Relaxed crystal structures

AgCdGaTe3 (Cm), relaxed in r2SCANh:
{"group": "Cm", "cell": {"a": 14.896, "b": 4.444, "c": 6.465, "beta": 115.76}, "sites": [["Ag", "2a", 0, 0, 0], ["Cd", "2a", 0.3276, 0, 0.324], ["Ga", "2a", 0.6595, 0, 0.6398], ["Te", "2a", 0.16, 0, 0.8823], ["Te", "2a", 0.5012, 0, 0.2558], ["Te", "2a", 0.8241, 0, 0.5885]]}

Ag2ZnGeTe4 (I-42m), relaxed in r2SCAN:
{"group": "I-42m", "cell": {"a": 6.148, "c": 12.959}, "sites": [["Ag", "4d", 0, 0.5, 0.25], ["Zn", "2a", 0, 0, 0], ["Ge", "2b", 0, 0, 0.5], ["Te", "8i", 0.2538, 0.2538, 0.1188]]}
